Relaxed structures from a DFT study of these cases:
- interstitial Cl in TiSi2 (Fddd); Cl takes a site of Si and pushes that atom out
- a neutral Si vacancy in TiSi2 (Fddd)
- Cl trapped at a vacancy of Si in TiSi2 (Fddd)
- a neutral Ti vacancy in TiSi2 (Fddd)
- Cl trapped at a vacancy of Ti in TiSi2 (Fddd)
- Cl migration by the interstitial mechanism in TiSi2 (Fddd); at rest Cl takes a site of Si and pushes that atom out

They can include metastable forms, forms that only their symmetry keeps from distorting, and reference structures, such as a clean host or a free molecule. Many lattices were held, and may come from another functional. Learned potentials proposed many of the starting structures, and made any amorphous part.

A supercell (1 Cl, 64 Si and 32 Ti atoms), relaxed in r2SCAN:
97
Lattice="0 8.2339 8.5237 0 -8.2339 8.5237 9.5627 -8.2339 0" pbc="T T T"
Si 8.36 -8.882 2.139
Ti 8.366 -6.161 2.13
Si 6.007 -4.822 2.126
Ti 1.195 -2.003 2.13
Si 1.195 0.762 2.13
Si 3.826 -3.118 2.263
Si 7.167 -6.872 4.25
Si 4.826 -5.422 4.238
Ti 2.392 -4.118 4.199
Si 7.163 -9.549 4.264
Ti 4.789 -8.23 4.267
Si 9.561 -5.445 4.251
Ti 7.188 -4.126 4.27
Si 4.863 -2.755 4.345
Si 2.425 -1.306 4.273
Ti 0.014 0.014 4.25
Ti 4.786 0.005 4.271
Si 2.403 1.348 4.253
Si 0.07 -2.623 4.376
Si 8.305 -7.569 6.317
Ti 1.177 2.036 6.34
Si 8.318 -13.012 6.45
Ti 8.351 -10.297 6.401
Si 5.976 -8.97 6.392
Ti 1.213 -6.198 6.444
Ti 5.976 -6.171 6.392
Si 3.578 -4.841 6.369
Si 8.375 -4.842 6.415
Si 1.214 -3.44 6.399
Si 5.977 -3.444 6.392
Ti 3.578 -2.065 6.404
Ti 8.375 -2.065 6.381
Si 1.189 -0.731 6.399
Si 5.977 -0.736 6.392
Si 3.578 0.687 6.398
Si 1.176 4.794 6.385
Si 3.648 -7.569 6.467
Si 9.367 -6.82 8.322
Si 2.597 2.521 8.272
Si 7.09 -2.755 8.439
Si 2.319 5.611 8.408
Si 9.55 -15.119 8.532
Si 7.157 -13.701 8.531
Si 7.171 -11.032 8.529
Si 9.545 -9.586 8.502
Si 4.79 -9.549 8.52
Ti 2.376 -8.219 8.534
Ti 7.163 -8.229 8.518
Si 4.785 -6.872 8.535
Si 2.392 -5.444 8.534
Si 7.127 -5.422 8.546
Ti -0.001 -4.125 8.529
Ti 4.766 -4.125 8.514
Si 2.378 -2.792 8.531
Si 4.778 -1.341 8.502
Si 9.528 -1.305 8.511
Ti 7.167 0.005 8.513
Si 4.834 1.288 8.53
Ti 4.757 4.12 8.539
Ti 9.561 -4.118 8.586
Ti 2.377 -0.035 8.569
Si 2.142 3.859 10.031
Si 8.127 -3.119 10.521
Si 3.592 -8.882 10.645
Si 5.957 -7.506 10.646
Ti 5.943 -2.027 10.649
Si 8.382 -11.64 10.655
Ti 6.01 -10.261 10.659
Si 8.291 -9.048 10.653
Ti 8.351 -6.27 10.65
Ti 3.587 -6.161 10.655
Si 1.195 -4.832 10.654
Si 5.946 -4.822 10.659
Si 3.571 -3.406 10.653
Ti 1.195 -2 10.654
Si 3.662 -0.814 10.656
Si 5.996 0.727 10.662
Cl 1.195 0.829 10.655
Ti 3.601 1.964 10.659
Si 0.249 3.858 11.277
Ti 0.014 -0.036 12.739
Si 7.175 -9.576 12.806
Si 7.118 -6.946 12.778
Si 4.796 -5.468 12.777
Ti 2.391 -4.125 12.779
Ti 7.195 -4.115 12.769
Si 0.013 -2.793 12.777
Si 4.782 -2.799 12.779
Si 2.408 -1.352 12.807
Si 9.355 -5.714 13.037
Si 2.585 1.414 12.986
Si 8.375 -7.547 14.91
Ti 5.977 -6.193 14.916
Si 3.635 -4.779 14.858
Si 5.977 -3.398 14.916
Ti 3.602 -2.064 14.907
Si 1.202 -0.731 14.909

A supercell (1 Cl, 63 Si and 32 Ti atoms), relaxed in r2SCAN:
96
Lattice="0 8.2339 8.5237 0 -8.2339 8.5237 9.5627 -8.2339 0" pbc="T T T"
Si 8.376 -8.961 2.14
Si 5.987 -4.825 2.146
Si 3.59 -3.405 2.125
Ti 1.198 -2.068 2.127
Si 1.218 0.701 2.108
Ti 8.39 -6.163 2.18
Si 7.177 -9.585 4.27
Si 7.07 -6.982 4.255
Si 4.779 -5.461 4.258
Ti 2.394 -4.114 4.259
Ti 7.221 -4.15 4.276
Si 0.001 -2.77 4.262
Si 4.771 -2.767 4.25
Si 2.387 -1.351 4.255
Ti 4.786 -0.008 4.268
Ti 0 0.065 4.262
Si 2.494 1.251 4.27
Cl 0.001 2.803 4.262
Ti 1.174 2.071 6.345
Si 8.363 -13.07 6.391
Ti 8.366 -10.302 6.398
Si 5.975 -8.958 6.397
Si 3.587 -7.515 6.383
Si 8.345 -7.532 6.416
Ti 1.191 -6.182 6.378
Ti 5.975 -6.168 6.401
Si 3.599 -4.822 6.374
Si 1.197 -3.401 6.389
Si 5.947 -3.363 6.374
Ti 3.587 -2.06 6.39
Ti 8.366 -2.065 6.395
Si 1.188 -0.727 6.384
Si 5.981 -0.714 6.404
Si 3.607 0.708 6.412
Si 1.2 4.887 6.408
Si 8.184 -4.754 6.6
Si 2.448 -5.509 8.446
Si 7.184 -13.7 8.541
Ti 9.556 -12.348 8.506
Si 7.162 -11.013 8.524
Si 4.782 -9.583 8.524
Ti 2.394 -8.239 8.516
Ti 7.17 -8.239 8.532
Si 0.003 -6.891 8.529
Si 4.782 -6.912 8.524
Si 9.561 -6.891 8.52
Ti 4.782 -4.112 8.524
Si 2.395 -2.775 8.523
Si 7.169 -2.775 8.525
Si 0 -1.335 8.521
Si 4.782 -1.336 8.524
Ti 2.385 -0.003 8.514
Ti 7.179 -0.003 8.534
Si 4.782 1.346 8.524
Si 2.381 2.768 8.507
Ti 0.008 4.12 8.542
Ti 4.782 4.105 8.524
Si 2.402 5.454 8.524
Si 0.001 6.899 8.527
Si 7.116 -5.509 8.602
Si 1.381 -4.755 10.448
Si 8.364 -11.581 10.64
Ti 3.589 -6.168 10.648
Si 3.583 -0.714 10.644
Si 1.2 0.713 10.647
Si 5.958 0.708 10.636
Ti 3.589 2.064 10.645
Ti 5.981 -10.291 10.658
Si 3.589 -8.958 10.651
Si 8.37 -8.958 10.662
Si 5.977 -7.515 10.665
Ti 8.373 -6.181 10.67
Si 5.965 -4.822 10.673
Si 3.618 -3.363 10.674
Si 8.367 -3.401 10.659
Ti 1.198 -2.065 10.653
Ti 5.977 -2.06 10.659
Si 1.201 3.398 10.657
Si 7.164 -9.563 12.793
Si 7.171 -6.892 12.797
Si 4.785 -5.461 12.79
Ti 2.342 -4.15 12.772
Ti 7.17 -4.114 12.789
Si 4.793 -2.767 12.798
Si 0.001 -2.624 12.786
Si 2.4 -1.329 12.78
Ti 0 0.034 12.786
Ti 4.778 -0.008 12.78
Si 2.393 1.342 12.775
Si 0.001 2.786 12.786
Si 8.363 -7.521 14.925
Ti 5.974 -6.17 14.927
Si 3.577 -4.825 14.902
Si 5.975 -3.405 14.922
Ti 3.583 -2.057 14.914
Si 1.194 -0.724 14.91

A supercell (1 Cl, 64 Si and 31 Ti atoms), relaxed in r2SCAN:
96
Lattice="0 8.2339 8.5237 0 -8.2339 8.5237 9.5627 -8.2339 0" pbc="T T T"
Ti 8.366 -6.142 2.118
Si 5.975 -4.839 2.118
Si 3.589 -3.394 2.118
Ti 1.198 -2.091 2.118
Si 1.127 0.637 2.248
Si 8.44 -8.869 2.251
Si 9.542 -11.157 4.206
Si 7.099 -9.673 4.245
Si 7.034 -6.813 4.169
Si 4.768 -5.436 4.235
Ti 2.395 -4.148 4.238
Ti 7.168 -4.085 4.238
Si 4.797 -2.799 4.236
Si 2.532 -1.424 4.169
Si 2.469 1.445 4.244
Si 0.021 2.927 4.206
Ti 4.782 -8.236 4.264
Ti 4.78 0.003 4.264
Cl 0.013 0.005 5.339
Si 8.363 -13.095 6.395
Ti 8.393 -10.315 6.395
Si 6.011 -8.934 6.397
Si 3.574 -7.529 6.396
Ti 1.195 -6.199 6.394
Ti 5.959 -6.156 6.366
Si 3.582 -4.857 6.376
Si 8.386 -4.739 6.352
Si 1.177 -3.496 6.352
Si 5.982 -3.376 6.377
Ti 3.604 -2.077 6.367
Ti 8.367 -2.035 6.394
Si 5.989 -0.704 6.396
Si 3.55 0.7 6.397
Ti 1.171 2.084 6.394
Si 1.2 4.862 6.395
Si 8.188 -7.108 6.68
Si 1.374 -1.132 6.684
Si 7.168 -13.705 8.516
Ti 9.562 -12.369 8.528
Si 7.174 -11.029 8.516
Si 4.791 -9.585 8.517
Ti 2.382 -8.226 8.54
Si 0.019 -6.914 8.549
Si 4.785 -6.913 8.514
Si 2.387 -5.478 8.515
Si 7.161 -5.415 8.537
Ti 4.782 -4.117 8.508
Si 2.403 -2.819 8.537
Si 7.176 -2.755 8.517
Si 4.779 -1.321 8.515
Si 9.544 -1.319 8.549
Ti 7.181 -0.007 8.541
Si 4.772 1.351 8.517
Si 2.389 2.795 8.516
Ti 0.002 4.136 8.528
Si 2.395 5.472 8.516
Si 9.496 -9.568 8.602
Ti 7.163 -8.251 8.577
Ti 2.401 0.017 8.578
Si 0.067 1.336 8.6
Si 8.379 -11.62 10.642
Ti 5.997 -10.293 10.643
Si 3.62 -8.92 10.626
Ti 3.591 -6.18 10.639
Si 1.225 -4.85 10.639
Si 8.338 -3.382 10.639
Ti 5.973 -2.052 10.64
Si 5.943 0.687 10.626
Ti 3.566 2.059 10.643
Si 1.184 3.388 10.642
Si 8.357 -8.933 10.709
Si 5.977 -7.497 10.671
Ti 8.354 -6.181 10.663
Si 5.964 -4.843 10.658
Si 3.6 -3.39 10.658
Ti 1.209 -2.052 10.663
Si 3.586 -0.736 10.671
Si 1.205 0.7 10.708
Si 7.164 -9.578 12.793
Si 7.173 -6.898 12.799
Si 9.556 -5.476 12.785
Si 4.773 -5.447 12.781
Ti 2.389 -4.083 12.782
Ti 7.174 -4.149 12.782
Si 0.007 -2.755 12.785
Si 4.791 -2.784 12.781
Si 2.39 -1.335 12.799
Ti 0 0.001 12.808
Si 2.399 1.345 12.793
Si 8.367 -7.516 14.934
Ti 5.964 -6.174 14.914
Si 3.579 -4.828 14.908
Si 5.984 -3.405 14.907
Ti 3.598 -2.059 14.914
Si 1.196 -0.716 14.934
Ti 4.782 -4.117 17.036

A supercell (1 Cl, 64 Si and 31 Ti atoms), relaxed in r2SCAN:
96
Lattice="0 8.2339 8.5237 0 -8.2339 8.5237 9.5627 -8.2339 0" pbc="T T T"
Ti 4.785 -4.118 0.003
Si 8.498 -8.964 1.963
Ti 8.363 -6.132 2.083
Si 5.985 -4.835 2.128
Si 3.582 -3.393 2.128
Ti 1.203 -2.106 2.089
Si 1.105 0.642 2.204
Si 6.933 -6.673 4.151
Si 0.07 -3.044 4.243
Si 2.366 -1.355 4.249
Si 0.022 2.806 4.245
Ti 4.769 -8.228 4.271
Si 4.747 -5.39 4.284
Ti 2.409 -4.142 4.271
Ti 7.178 -4.069 4.251
Si 4.767 -2.763 4.251
Ti 4.759 0.001 4.262
Si 2.349 1.327 4.286
Si 6.723 -9.862 4.441
Cl 8.637 -8.611 4.525
Si 8.383 -13.075 6.4
Ti 8.382 -10.28 6.365
Si 3.586 -7.503 6.413
Ti 1.211 -6.172 6.401
Ti 6.005 -6.177 6.398
Si 3.584 -4.835 6.416
Si 8.373 -4.792 6.363
Si 5.973 -3.383 6.383
Si 1.217 -3.336 6.396
Ti 3.583 -2.038 6.386
Ti 8.361 -2.039 6.363
Si 5.977 -0.713 6.375
Si 1.24 -0.63 6.425
Si 3.585 0.72 6.41
Ti 1.189 2.095 6.44
Si 1.196 4.848 6.388
Si 5.908 -8.886 6.475
Si 8.445 -7.305 6.579
Si 0.042 6.878 8.443
Si 7.172 -13.681 8.51
Si 7.182 -10.992 8.508
Si 4.762 -9.596 8.547
Ti 2.389 -8.227 8.534
Ti 7.192 -8.225 8.546
Si 0.019 -6.898 8.518
Si 4.786 -6.891 8.538
Si 2.39 -5.462 8.539
Si 7.196 -5.446 8.54
Ti 0.009 -4.117 8.523
Ti 4.796 -4.114 8.526
Si 2.393 -2.75 8.517
Si 7.18 -2.766 8.499
Si 0.02 -1.311 8.515
Si 4.786 -1.329 8.518
Ti 7.179 0.008 8.486
Si 4.782 1.356 8.525
Ti 0.005 4.122 8.532
Si 2.401 5.466 8.505
Ti 2.413 0.008 8.565
Si 0.065 1.342 8.637
Si 2.406 2.773 8.552
Si 8.382 -11.617 10.64
Ti 5.987 -10.3 10.648
Si 3.555 -3.42 10.624
Ti 5.973 -2.076 10.645
Si 5.996 0.653 10.636
Si 3.569 -8.951 10.661
Si 8.383 -8.952 10.66
Si 5.981 -7.523 10.663
Ti 3.563 -6.209 10.67
Ti 8.358 -6.173 10.684
Si 1.195 -4.854 10.653
Si 5.966 -4.856 10.662
Si 8.357 -3.303 10.665
Ti 1.204 -2.058 10.654
Si 3.595 -0.734 10.666
Si 1.226 0.69 10.704
Ti 3.593 2.055 10.669
Si 1.196 3.389 10.661
Si 4.656 -2.895 12.746
Si 7.17 -9.564 12.77
Si 7.171 -6.897 12.798
Si 4.757 -5.49 12.795
Ti 2.379 -4.121 12.781
Ti 7.179 -4.139 12.788
Si 0.008 -2.789 12.778
Si 2.387 -1.349 12.785
Ti 0 -0.007 12.793
Si 2.406 1.337 12.802
Si 0.014 2.723 12.796
Si 8.382 -7.517 14.912
Ti 5.98 -6.174 14.92
Si 3.575 -4.842 14.923
Si 5.968 -3.426 14.922
Ti 3.588 -2.06 14.917
Si 1.22 -0.698 14.9

A supercell (1 Cl, 64 Si and 31 Ti atoms), relaxed in r2SCAN:
96
Lattice="0 8.2339 8.5237 0 -8.2339 8.5237 9.5627 -8.2339 0" pbc="T T T"
Ti 8.415 -6.172 2.099
Si 5.966 -4.827 2.135
Si 3.571 -3.398 2.138
Cl 1.248 0.742 2.067
Si 8.276 -9.032 2.164
Ti 1.166 -1.969 2.177
Si 7.112 -6.808 4.207
Ti 7.178 -4.109 4.25
Si 0.016 2.895 4.25
Si 6.992 -9.706 4.332
Ti 4.806 -8.229 4.273
Si 4.787 -5.45 4.259
Ti 2.384 -4.127 4.268
Si 0.003 -3.023 4.275
Si 4.781 -2.792 4.263
Si 2.498 -1.39 4.255
Ti 4.768 0.007 4.269
Si 9.355 -8.707 4.469
Si 2.686 1.539 4.495
Si 8.37 -13.087 6.398
Ti 8.38 -10.299 6.363
Si 5.957 -8.938 6.425
Si 3.575 -7.518 6.396
Si 8.368 -7.452 6.425
Ti 1.213 -6.184 6.376
Ti 5.996 -6.197 6.381
Si 3.608 -4.846 6.386
Si 8.364 -4.842 6.379
Si 1.213 -3.406 6.413
Si 5.98 -3.395 6.386
Ti 3.578 -2.053 6.4
Ti 8.366 -2.051 6.384
Si 1.239 -0.752 6.441
Si 5.989 -0.739 6.391
Ti 1.178 2.067 6.411
Si 1.194 4.85 6.402
Si 3.651 0.653 6.493
Si 9.41 -15.079 8.324
Si 7.143 -13.658 8.536
Ti 9.561 -12.372 8.528
Si 7.18 -11.004 8.505
Si 4.8 -9.595 8.507
Si 9.55 -9.57 8.527
Ti 7.175 -8.23 8.526
Si 4.779 -6.894 8.532
Si 7.181 -5.46 8.515
Si 2.408 -5.389 8.493
Ti 4.787 -4.111 8.521
Ti 9.561 -4.131 8.519
Si 2.39 -2.774 8.539
Si 7.175 -2.779 8.513
Si 4.782 -1.324 8.532
Si 9.546 -1.329 8.504
Ti 7.18 0.008 8.525
Si 0.001 1.32 8.546
Si 4.795 1.366 8.542
Si 2.385 2.781 8.526
Ti 4.775 4.117 8.526
Si 2.37 5.466 8.546
Ti 2.377 -8.202 8.552
Ti 2.385 0 8.553
Si 8.364 -11.607 10.642
Ti 5.982 -10.303 10.645
Si 3.7 -9.021 10.628
Si 5.993 -4.835 10.63
Si 1.214 -4.683 10.644
Si 8.361 -3.381 10.647
Si 5.964 0.712 10.646
Si 8.363 -8.952 10.654
Si 5.985 -7.514 10.655
Ti 3.538 -6.211 10.654
Ti 8.359 -6.18 10.658
Si 3.599 -3.378 10.653
Ti 5.979 -2.057 10.658
Ti 1.203 -2.017 10.661
Si 3.585 -0.718 10.677
Si 1.201 0.728 10.669
Ti 3.581 2.072 10.655
Si 1.185 3.393 10.653
Si 7.172 -9.582 12.771
Si 7.157 -6.892 12.772
Si 9.561 -5.515 12.786
Si 4.832 -5.407 12.75
Ti 2.389 -4.107 12.781
Ti 7.172 -4.145 12.785
Si 0.004 -2.797 12.779
Si 4.754 -2.803 12.793
Si 2.397 -1.345 12.801
Ti 0.007 -0.019 12.775
Si 2.4 1.342 12.781
Si 8.314 -7.565 14.845
Ti 5.98 -6.167 14.916
Si 3.579 -4.834 14.918
Si 5.974 -3.398 14.915
Ti 3.579 -2.068 14.932
Si 1.199 -0.717 14.917
